Relaxed structures from a DFT study of Ti on W's site at the 1/2⟨111⟩ edge dislocation in W (Im-3m)

They can include metastable forms and reference structures, such as a clean host or a free molecule. Learned potentials proposed many of the starting structures, and made any amorphous part.

The defect in the dipole's cell (TiW608), relaxed in PBEsol with the first 430 atoms held:
609
Lattice="39.8148 0 0 0.4843 31.2347 -2.5757 0 0 7.7272" pbc="T T T"
W 0.711 15.689 -1.291
W 3.355 15.82 -1.294
W 16.659 15.759 -1.286
W 6.01 15.929 -1.294
W 14.012 15.882 -1.284
W 8.679 15.984 -1.291
W 11.351 15.967 -1.287
W 27.293 19.743 -1.307
W 29.903 19.706 -1.28
W 32.508 19.807 -1.268
W 24.691 19.888 -1.308
W 22.074 20.048 -1.298
W 35.114 19.969 -1.275
W 37.748 20.111 -1.284
W 0.592 20.234 -1.29
W 19.429 20.182 -1.291
W 3.272 20.339 -1.292
W 16.762 20.297 -1.286
W 5.967 20.417 -1.292
W 11.377 20.444 -1.288
W 14.076 20.389 -1.286
W 8.672 20.455 -1.29
W 28.317 24.322 -1.302
W 25.301 24.433 -1.316
W 34.634 24.493 -1.264
W 22.467 24.559 -1.307
W 37.432 24.606 -1.277
W 0.388 24.712 -1.285
W 19.688 24.675 -1.297
W 3.152 24.807 -1.289
W 16.925 24.777 -1.291
W 5.909 24.88 -1.291
W 8.663 24.918 -1.29
W 11.415 24.911 -1.289
W 14.168 24.861 -1.289
W 28.538 28.661 -1.29
W 31.413 28.692 -1.287
W 25.661 28.755 -1.287
W 34.294 28.822 -1.287
W 22.781 28.905 -1.29
W 19.92 29.047 -1.291
W 37.164 28.962 -1.287
W 40.011 29.091 -1.287
W 3.028 29.21 -1.289
W 17.08 29.177 -1.29
W 5.849 29.31 -1.29
W 14.257 29.289 -1.29
W 8.653 29.368 -1.291
W 11.45 29.361 -1.29
W 31.744 24.36 -1.244
W 5.374 9.097 -0.057
W 7.901 9.272 -0.063
W 26.541 22.045 -0.076
W 0.574 0.068 -0.001
W 17.627 0.074 -0.002
W 3.426 0.197 -0.001
W 14.772 0.211 -0.003
W 6.273 0.311 -0.003
W 11.928 0.324 0
W 9.102 0.365 -0.002
W 37.372 4.295 -0.003
W 0.37 4.408 -0.006
W 3.21 4.536 -0.01
W 14.991 4.553 0.006
W 6.105 4.687 -0.01
W 12.079 4.715 -0.001
W 9.093 4.819 0
W 37.193 8.722 -0.002
W 39.901 8.827 -0.008
W 2.76 8.949 -0.023
W 10.375 9.293 0.041
W 37.052 13.234 0.002
W 39.701 13.363 0
W 2.523 13.502 -0.004
W 5.157 13.643 -0.005
W 7.801 13.742 -0.004
W 13.098 13.666 0.002
W 10.452 13.753 0
W 31.679 17.526 0.002
W 34.318 17.644 0.003
W 36.952 17.787 0.001
W 18.472 17.949 0.001
W 39.592 17.923 -0.003
W 2.43 18.047 -0.005
W 5.097 18.148 -0.005
W 15.82 18.071 0.002
W 7.779 18.21 -0.003
W 10.468 18.217 0
W 13.151 18.166 0.002
W 29.042 21.943 -0.008
W 23.981 22.227 -0.038
W 34.084 22.199 0.041
W 36.724 22.337 0.015
W 21.334 22.366 -0.014
W 18.644 22.481 -0.005
W 39.41 22.452 0.003
W 2.308 22.552 -0.002
W 5.031 22.632 -0.004
W 15.933 22.578 -0.001
W 7.758 22.681 -0.003
W 10.486 22.687 -0.001
W 13.212 22.651 0
W 27.516 26.477 0.012
W 30.499 26.459 -0.01
W 24.566 26.638 -0.007
W 33.462 26.607 0.008
W 21.699 26.785 -0.009
W 36.336 26.751 0.008
W 18.875 26.91 -0.005
W 39.164 26.873 0.003
W 2.158 26.983 0
W 16.072 27.02 -0.002
W 4.952 27.076 -0.002
W 7.733 27.134 -0.003
W 10.508 27.145 -0.002
W 13.285 27.104 -0.001
W 33.269 30.965 0
W 36.119 31.087 -0.002
W 38.972 31.217 -0.001
W 12.895 9.13 0.063
W 31.534 22.019 0.076
W 7.845 6.914 1.249
W 36.509 2.071 1.286
W 39.346 2.193 1.285
W 2.385 2.325 1.284
W 13.895 2.44 1.286
W 5.261 2.468 1.286
W 8.141 2.579 1.282
W 11.014 2.568 1.288
W 36.365 6.465 1.286
W 39.13 6.564 1.281
W 2.091 6.674 1.271
W 4.908 6.789 1.259
W 14.248 6.765 1.31
W 11.331 6.902 1.325
W 36.219 10.936 1.29
W 38.894 11.047 1.287
W 1.731 11.175 1.279
W 4.355 11.326 1.27
W 14.775 11.3 1.302
W 6.958 11.479 1.267
W 9.565 11.543 1.288
W 12.173 11.461 1.306
W 36.124 15.464 1.291
W 38.766 15.598 1.287
W 1.592 15.734 1.284
W 14.896 15.844 1.292
W 4.239 15.86 1.281
W 12.24 15.945 1.29
W 6.899 15.955 1.283
W 9.57 15.986 1.287
W 28.16 19.714 1.275
W 30.771 19.728 1.302
W 25.556 19.831 1.266
W 33.374 19.86 1.307
W 22.949 19.998 1.275
W 35.988 20.02 1.298
W 20.313 20.139 1.283
W 38.631 20.154 1.289
W 1.483 20.271 1.284
W 17.653 20.261 1.288
W 4.169 20.369 1.283
W 6.868 20.435 1.285
W 12.278 20.431 1.289
W 14.973 20.361 1.29
W 9.574 20.457 1.287
W 29.625 24.324 1.299
W 26.275 24.381 1.25
W 32.724 24.407 1.321
W 23.402 24.52 1.266
W 35.573 24.531 1.308
W 20.612 24.637 1.277
W 38.357 24.643 1.295
W 1.309 24.746 1.289
W 17.845 24.745 1.283
W 4.072 24.835 1.286
W 15.086 24.836 1.286
W 6.828 24.898 1.285
W 9.58 24.921 1.286
W 12.332 24.899 1.287
W 26.622 28.713 1.289
W 29.496 28.659 1.29
W 32.372 28.73 1.287
W 23.739 28.855 1.287
W 35.253 28.87 1.289
W 20.871 29.001 1.285
W 38.115 29.006 1.289
W 1.141 29.131 1.288
W 18.025 29.135 1.285
W 3.97 29.246 1.286
W 6.786 29.336 1.285
W 12.383 29.343 1.285
W 15.196 29.255 1.286
W 9.586 29.374 1.285
W 3.644 8.994 2.544
W 6.228 9.16 2.504
W 8.746 9.3 2.54
W 27.375 21.99 2.507
W 24.843 22.174 2.525
W 18.579 0.028 2.575
W 1.525 0.112 2.575
W 4.377 0.238 2.574
W 15.724 0.166 2.573
W 7.218 0.338 2.571
W 12.874 0.291 2.574
W 10.042 0.362 2.574
W 35.505 4.226 2.575
W 38.308 4.331 2.572
W 1.313 4.449 2.568
W 4.167 4.583 2.566
W 7.089 4.737 2.574
W 13.058 4.661 2.581
W 10.076 4.81 2.566
W 38.098 8.755 2.572
W 0.982 8.865 2.564
W 13.754 9.07 2.625
W 11.222 9.255 2.642
W 37.936 13.276 2.577
W 0.766 13.408 2.574
W 3.401 13.55 2.571
W 13.976 13.623 2.578
W 6.037 13.683 2.571
W 11.336 13.732 2.577
W 8.685 13.758 2.573
W 32.56 17.559 2.578
W 35.196 17.692 2.578
W 37.831 17.834 2.575
W 19.353 17.905 2.576
W 0.66 17.966 2.572
W 16.705 18.033 2.577
W 3.317 18.084 2.57
W 14.043 18.138 2.578
W 5.99 18.174 2.571
W 8.675 18.219 2.573
W 11.364 18.205 2.576
W 29.852 21.943 2.608
W 32.369 22.081 2.645
W 34.953 22.248 2.605
W 22.222 22.323 2.556
W 19.544 22.444 2.569
W 37.614 22.377 2.585
W 0.498 22.487 2.577
W 16.838 22.548 2.574
W 3.215 22.581 2.572
W 14.12 22.63 2.576
W 5.939 22.653 2.572
W 8.667 22.688 2.573
W 11.395 22.68 2.575
W 28.518 26.434 2.583
W 31.505 26.505 2.575
W 25.536 26.583 2.568
W 22.649 26.739 2.566
W 34.427 26.659 2.583
W 37.282 26.793 2.581
W 19.814 26.871 2.57
W 40.102 26.911 2.577
W 3.09 27.016 2.574
W 17.005 26.986 2.572
W 5.88 27.1 2.573
W 8.658 27.144 2.573
W 11.433 27.137 2.574
W 14.212 27.08 2.574
W 34.218 31.004 2.575
W 37.07 31.13 2.574
W 3.022 6.712 3.841
W 5.87 6.835 3.829
W 5.223 11.382 3.842
W 7.826 11.514 3.846
W 26.424 19.783 3.842
W 23.821 19.945 3.847
W 27.263 24.342 3.824
W 24.346 24.479 3.839
W 21.538 24.598 3.849
W 34.625 1.996 3.863
W 37.454 2.111 3.861
W 0.48 2.236 3.86
W 3.342 2.372 3.86
W 14.856 2.39 3.862
W 6.223 2.512 3.862
W 11.973 2.532 3.86
W 9.099 2.584 3.859
W 37.286 6.497 3.86
W 0.238 6.599 3.854
W 8.96 6.919 3.85
W 12.319 6.864 3.899
W 37.113 10.971 3.865
W 39.78 11.088 3.86
W 2.609 11.222 3.852
W 13.041 11.413 3.883
W 10.437 11.53 3.874
W 34.358 15.382 3.868
W 37.005 15.508 3.865
W 39.646 15.643 3.862
W 2.473 15.778 3.858
W 15.778 15.802 3.867
W 5.124 15.897 3.857
W 13.127 15.916 3.867
W 7.788 15.974 3.86
W 10.46 15.981 3.864
W 29.031 19.7 3.86
W 31.639 19.763 3.882
W 34.242 19.916 3.879
W 21.195 20.095 3.856
W 36.866 20.067 3.87
W 18.542 20.222 3.863
W 39.518 20.195 3.863
W 2.377 20.306 3.859
W 15.868 20.331 3.865
W 5.068 20.395 3.859
W 7.77 20.447 3.861
W 13.178 20.412 3.865
W 10.476 20.453 3.863
W 30.748 24.329 3.899
W 33.686 24.453 3.89
W 36.505 24.568 3.879
W 18.767 24.71 3.857
W 39.28 24.678 3.868
W 2.231 24.778 3.863
W 16.005 24.808 3.861
W 4.99 24.859 3.861
W 7.746 24.911 3.861
W 10.498 24.919 3.862
W 13.25 24.882 3.862
W 27.58 28.676 3.862
W 30.454 28.664 3.868
W 24.7 28.804 3.863
W 33.333 28.774 3.864
W 36.209 28.917 3.865
W 21.824 28.954 3.861
W 39.063 29.049 3.864
W 18.971 29.092 3.86
W 2.086 29.171 3.863
W 16.137 29.217 3.861
W 4.91 29.28 3.861
W 13.319 29.319 3.861
W 7.72 29.356 3.861
W 10.518 29.371 3.861
W 16.676 0.12 5.149
W 5.325 0.277 5.149
W 13.822 0.253 5.149
W 8.161 0.356 5.148
W 36.438 4.259 5.149
W 39.246 4.369 5.146
W 2.259 4.491 5.142
W 5.133 4.634 5.141
W 11.078 4.768 5.137
W 39.001 8.79 5.146
W 1.873 8.905 5.135
W 4.513 9.043 5.108
W 7.064 9.223 5.073
W 1.645 13.455 5.149
W 4.278 13.598 5.146
W 6.918 13.717 5.147
W 38.711 17.879 5.149
W 1.544 18.008 5.147
W 4.206 18.118 5.146
W 6.884 18.195 5.147
W 28.222 21.951 5.107
W 25.703 22.115 5.086
W 23.107 22.277 5.124
W 20.442 22.406 5.141
W 17.742 22.515 5.148
W 4.122 22.608 5.147
W 6.848 22.669 5.148
W 29.501 26.424 5.149
W 23.604 26.691 5.143
W 20.755 26.829 5.144
W 17.939 26.949 5.147
W 6.806 27.119 5.148
W 9.583 27.148 5.149
W 15.141 27.052 5.149
W 39.438 0.025 5.15
W 2.475 0.155 5.151
W 10.984 0.347 5.151
W 14.028 4.606 5.156
W 8.095 4.783 5.159
W 12.057 9.2 5.225
W 9.556 9.3 5.156
W 36.167 13.195 5.154
W 38.819 13.319 5.152
W 14.854 13.577 5.154
W 12.218 13.703 5.154
W 9.568 13.762 5.15
W 33.439 17.599 5.154
W 36.074 17.739 5.153
W 17.589 17.992 5.153
W 14.932 18.106 5.154
W 9.572 18.221 5.15
W 12.259 18.189 5.153
W 30.696 21.97 5.212
W 33.223 22.145 5.207
W 35.836 22.293 5.172
W 38.511 22.415 5.157
W 1.403 22.52 5.151
W 15.027 22.606 5.151
W 9.577 22.69 5.15
W 12.304 22.668 5.151
W 26.515 26.529 5.15
W 32.489 26.555 5.159
W 35.384 26.706 5.16
W 38.225 26.834 5.155
W 1.223 26.947 5.152
W 4.022 27.047 5.15
W 12.358 27.123 5.15
W 32.322 30.931 5.152
W 35.168 31.045 5.15
W 38.021 31.173 5.15
W 35.567 2.032 6.438
W 38.399 2.151 6.436
W 1.431 2.28 6.436
W 15.814 2.339 6.439
W 4.301 2.42 6.437
W 12.933 2.49 6.436
W 7.182 2.55 6.436
W 10.057 2.582 6.439
W 38.208 6.53 6.435
W 1.163 6.636 6.426
W 3.961 6.749 6.413
W 6.849 6.882 6.393
W 38.005 11.008 6.439
W 0.849 11.131 6.433
W 3.483 11.273 6.424
W 6.089 11.435 6.417
W 8.694 11.537 6.429
W 35.241 15.422 6.443
W 37.886 15.553 6.44
W 13.293 6.811 6.466
W 10.273 6.922 6.451
W 13.906 11.357 6.457
W 11.304 11.501 6.455
W 19.298 15.622 -1.289
W 26.24 4.121 0.001
W 29.012 4.095 0.002
W 31.789 4.123 0.001
W 23.457 4.198 -0.004
W 34.573 4.196 -0.001
W 20.658 4.295 0.001
W 17.841 4.415 0.005
W 23.576 8.638 -0.002
W 26.295 8.575 0
W 29.018 8.553 -0.003
W 31.746 8.574 -0.001
W 34.472 8.634 0.001
W 20.856 8.728 0.006
W 18.157 8.838 0.008
W 15.489 8.968 0.026
W 29.023 13.023 0.001
W 31.712 13.048 0.002
W 23.666 13.132 -0.007
W 26.34 13.055 -0.002
W 34.389 13.124 0.003
W 21.008 13.251 -0.004
W 18.365 13.384 -0.002
W 15.731 13.528 0.002
W 26.379 17.54 -0.004
W 29.028 17.481 -0.001
W 23.743 17.666 -0.005
W 21.111 17.814 -0.002
W 27.61 30.897 -0.001
W 30.435 30.886 0.001
W 24.773 30.991 0.001
W 21.92 31.124 0
W 25.276 1.929 1.288
W 28.078 1.872 1.288
W 30.875 1.887 1.288
W 22.458 2.027 1.288
W 33.685 1.962 1.288
W 19.623 2.152 1.288
W 16.77 2.29 1.288
W 28.101 6.324 1.285
W 30.849 6.333 1.287
W 22.589 6.435 1.291
W 25.346 6.363 1.286
W 33.605 6.383 1.288
W 19.83 6.534 1.293
W 17.059 6.646 1.301
W 25.418 10.831 1.284
W 28.122 10.791 1.284
W 30.825 10.796 1.287
W 33.527 10.847 1.29
W 22.726 10.914 1.287
W 20.054 11.021 1.288
W 17.402 11.149 1.294
W 25.469 15.324 1.282
W 28.136 15.262 1.286
W 30.808 15.269 1.29
W 33.473 15.345 1.292
W 22.818 15.442 1.282
W 20.178 15.576 1.285
W 17.539 15.713 1.289
W 27.16 4.113 2.578
W 29.936 4.1 2.576
W 32.715 4.143 2.576
W 24.382 4.165 2.573
W 21.592 4.258 2.575
W 18.781 4.373 2.579
W 15.946 4.505 2.583
W 24.473 8.614 2.571
W 27.193 8.564 2.574
W 29.927 8.556 2.571
W 32.654 8.59 2.577
W 21.759 8.696 2.578
W 35.381 8.661 2.576
W 19.053 8.8 2.583
W 16.376 8.921 2.593
W 27.23 13.032 2.576
W 29.919 13.023 2.577
W 24.551 13.105 2.57
W 32.606 13.068 2.578
W 21.891 13.212 2.569
W 35.279 13.158 2.579
W 19.244 13.339 2.573
W 16.608 13.479 2.577
W 27.261 17.51 2.572
W 29.912 17.485 2.576
W 24.621 17.62 2.571
W 21.989 17.765 2.573
W 28.553 30.881 2.576
W 31.377 30.904 2.578
W 25.721 30.954 2.575
W 22.871 31.078 2.577
W 20.017 31.217 2.575
W 26.212 1.903 3.864
W 29.008 1.871 3.864
W 31.809 1.907 3.863
W 23.399 1.99 3.863
W 20.569 2.109 3.865
W 17.724 2.243 3.864
W 26.265 6.343 3.859
W 29.014 6.324 3.861
W 31.766 6.346 3.864
W 23.515 6.415 3.868
W 34.523 6.408 3.863
W 20.75 6.497 3.866
W 17.986 6.608 3.874
W 15.193 6.724 3.884
W 26.317 10.815 3.857
W 29.02 10.785 3.861
W 31.725 10.807 3.865
W 23.628 10.877 3.863
W 34.426 10.873 3.866
W 20.944 10.986 3.861
W 18.285 11.104 3.868
W 15.648 11.247 3.875
W 26.356 15.297 3.859
W 29.025 15.255 3.862
W 31.697 15.288 3.866
W 23.7 15.4 3.857
W 21.057 15.531 3.86
W 18.419 15.668 3.864
W 22.523 4.224 5.149
Ti 25.384 8.593 5.149
W 28.113 8.557 5.149
W 25.444 13.077 5.147
W 22.775 13.174 5.145
W 20.125 13.294 5.148
W 28.144 17.49 5.149
W 25.499 17.577 5.147
W 22.866 17.716 5.147
W 26.667 30.92 5.15
W 25.311 4.141 5.151
W 28.089 4.098 5.153
W 30.862 4.109 5.152
W 33.643 4.167 5.151
W 19.721 4.334 5.154
W 16.896 4.459 5.158
W 30.83 8.562 5.151
W 33.565 8.611 5.152
W 22.66 8.666 5.151
W 36.286 8.691 5.151
W 19.96 8.762 5.156
W 17.263 8.878 5.164
W 14.617 9.017 5.188
W 28.128 13.027 5.152
W 30.816 13.032 5.153
W 33.499 13.094 5.154
W 17.486 13.431 5.151
W 30.795 17.5 5.153
W 20.233 17.859 5.151
W 29.493 30.878 5.152
W 23.823 31.034 5.152
W 20.967 31.169 5.151
W 27.145 1.883 6.44
W 29.943 1.874 6.44
W 32.746 1.932 6.439
W 24.339 1.958 6.439
W 21.516 2.069 6.44
W 18.675 2.197 6.441
W 27.177 6.339 6.435
W 29.933 6.322 6.44
W 24.428 6.382 6.442
W 32.685 6.363 6.439
W 35.444 6.435 6.438
W 21.673 6.468 6.443
W 18.909 6.57 6.446
W 27.213 10.793 6.433
W 29.923 10.791 6.44
W 32.627 10.824 6.44
W 21.836 10.945 6.438
W 24.519 10.858 6.439
W 35.323 10.904 6.442
W 19.169 11.061 6.44
W 16.523 11.196 6.448
W 27.245 15.276 6.436
W 29.918 15.259 6.44
W 32.586 15.313 6.443
W 24.584 15.36 6.434
W 21.938 15.484 6.435
W 16.129 6.685 6.456

The defect in the perfect supercell (TiW215), relaxed in PBEsol with the first 40 atoms held:
216
Lattice="21.8559 0 0 10.9279 20.0759 3.8636 0 0 7.7272" pbc="T T T"
W 13.66 0 0
W 14.571 0 2.576
W 14.571 8.923 2.576
W 9.107 13.384 2.576
W 11.839 13.384 2.576
W 14.571 13.384 2.576
W 17.303 13.384 2.576
W 13.66 2.231 3.864
W 13.66 6.692 3.864
W 13.66 11.153 3.864
W 21.856 15.615 3.864
W 24.588 15.615 3.864
W 27.32 15.615 3.864
W 12.749 0 5.152
W 12.749 8.923 5.152
W 10.017 13.384 5.152
W 12.749 13.384 5.152
W 15.481 13.384 5.152
W 18.213 13.384 5.152
W 23.677 17.845 5.152
W 26.409 17.845 5.152
W 11.839 11.153 6.439
W 14.571 11.153 6.439
W 20.035 15.615 6.439
W 22.767 15.615 6.439
W 25.499 15.615 6.439
W 28.231 15.615 6.439
W 13.66 8.923 7.727
W 10.928 13.384 7.727
W 13.66 13.384 7.727
W 16.392 13.384 7.727
W 24.588 17.845 7.727
W 12.749 11.153 9.015
W 15.481 11.153 9.015
W 20.945 15.615 9.015
W 23.677 15.615 9.015
W 26.409 15.615 9.015
W 29.141 15.615 9.015
W 22.767 17.845 10.303
W 25.499 17.845 10.303
W 2.732 0.001 0
W 5.465 0 0.003
W 8.195 0 0
W 10.928 0 0
W 16.392 0 0
W 19.125 0.001 0
W 1.821 2.228 1.292
W 4.548 2.237 1.284
W 7.286 2.227 1.289
W 10.016 2.232 1.287
W 12.75 2.231 1.288
W 15.481 2.231 1.288
W 18.215 2.232 1.288
W 20.947 2.232 1.29
W 7.286 6.694 1.288
W 12.75 6.692 1.288
W 15.481 6.692 1.288
W 18.215 6.692 1.288
W 20.947 6.691 1.29
W 23.677 6.694 1.291
W 0.913 0.006 2.573
W 3.646 0 2.579
W 6.374 0 2.578
W 9.107 -0.001 2.576
W 11.838 0 2.575
W 17.303 0 2.576
W 20.035 0.001 2.575
W 3.647 4.462 2.579
W 6.375 4.461 2.574
W 9.105 4.461 2.574
W 11.838 4.461 2.576
W 14.57 4.461 2.576
W 17.305 4.461 2.575
W 20.036 4.462 2.58
W 22.774 4.462 2.575
W 6.374 8.923 2.578
W 9.107 8.923 2.576
W 11.838 8.922 2.576
W 17.303 8.923 2.576
W 20.036 8.923 2.575
W 22.769 8.917 2.572
W 25.501 8.922 2.577
W 20.035 13.385 2.575
W 22.767 13.383 2.576
W 25.498 13.384 2.575
W 28.231 13.384 2.576
W 2.732 2.231 3.864
W 5.466 2.23 3.862
W 8.196 2.231 3.863
W 10.928 2.231 3.863
W 16.392 2.231 3.864
W 19.124 2.231 3.865
W 21.853 2.23 3.867
W 5.467 6.693 3.86
W 8.196 6.692 3.862
W 10.928 6.692 3.863
W 16.392 6.692 3.864
W 19.124 6.692 3.864
W 21.854 6.693 3.865
W 24.588 6.692 3.863
W 24.588 11.15 3.863
W 8.196 11.153 3.864
W 10.928 11.153 3.864
W 16.392 11.153 3.864
W 19.124 11.154 3.863
W 21.856 11.154 3.863
W 27.32 11.153 3.864
W 10.928 15.615 3.864
W 13.66 15.615 3.864
W 16.392 15.615 3.864
W 19.124 15.615 3.864
W 30.052 15.615 3.864
W 20.946 0 5.149
W 7.284 4.461 5.147
W 23.673 4.461 5.148
W 20.946 8.923 5.149
W 23.674 8.923 5.149
W 1.819 0.001 5.15
W 4.551 0.006 5.155
W 7.284 0 5.153
W 10.017 0 5.151
W 15.481 0 5.152
W 18.213 0 5.151
W 4.546 4.461 5.152
W 10.015 4.461 5.152
W 12.75 4.462 5.151
W 15.482 4.462 5.152
W 18.215 4.462 5.153
W 20.945 4.462 5.154
W 7.284 8.922 5.152
W 10.017 8.922 5.152
W 15.482 8.922 5.152
W 18.213 8.924 5.151
W 26.407 8.917 5.154
W 7.285 13.384 5.152
W 20.945 13.384 5.151
W 23.678 13.384 5.152
W 26.409 13.384 5.151
W 10.018 17.847 5.152
W 12.75 17.847 5.152
W 15.482 17.846 5.152
W 18.214 17.845 5.152
W 20.945 17.845 5.151
W 29.141 17.846 5.152
W 3.643 2.229 6.436
W 6.373 2.232 6.438
W 9.105 2.231 6.439
W 11.838 2.231 6.439
W 14.57 2.231 6.439
W 17.304 2.232 6.441
W 20.034 2.229 6.439
W 22.771 2.237 6.443
W 3.643 6.695 6.435
W 6.373 6.691 6.437
W 9.105 6.691 6.439
W 11.839 6.692 6.439
W 14.571 6.692 6.439
W 17.304 6.691 6.441
W 20.034 6.695 6.438
W 22.771 6.686 6.443
W 6.374 11.152 6.439
W 9.107 11.153 6.439
W 17.303 11.154 6.439
W 20.034 11.154 6.439
W 22.766 11.153 6.439
W 25.498 11.151 6.439
W 9.107 15.615 6.439
W 11.839 15.615 6.44
W 14.57 15.614 6.439
W 17.303 15.615 6.44
W -0.001 0 7.725
Ti 2.732 4.461 7.727
W 5.469 4.46 7.726
W 8.189 4.461 7.726
W 10.928 4.461 7.727
W 13.66 4.461 7.727
W 16.392 4.462 7.728
W 19.131 4.462 7.729
W 21.85 4.462 7.728
W 5.465 8.923 7.729
W 8.195 8.922 7.727
W 10.928 8.922 7.727
W 16.392 8.923 7.728
W 19.125 8.923 7.727
W 21.855 8.923 7.724
W 24.588 8.922 7.727
W 8.196 13.384 7.728
W 19.124 13.384 7.727
W 21.856 13.384 7.727
W 24.588 13.384 7.727
W 27.32 13.384 7.727
W 10.928 17.845 7.727
W 13.66 17.849 7.728
W 16.392 17.845 7.728
W 19.124 17.845 7.728
W 21.856 17.846 7.727
W 27.32 17.846 7.727
W 30.052 17.845 7.727
W 4.548 6.686 9.011
W 10.016 6.691 9.014
W 7.286 11.154 9.015
W 10.018 11.153 9.015
W 18.213 11.154 9.015
W 20.946 11.152 9.015
W 23.678 11.152 9.015
W 26.409 11.153 9.015
W 10.017 15.615 9.015
W 12.75 15.614 9.015
W 15.481 15.616 9.015
W 18.213 15.614 9.016
W 11.839 17.846 10.303
W 14.57 17.847 10.303
W 17.302 17.847 10.303
W 20.035 17.845 10.303
W 28.23 17.845 10.303
W 30.962 17.845 10.303
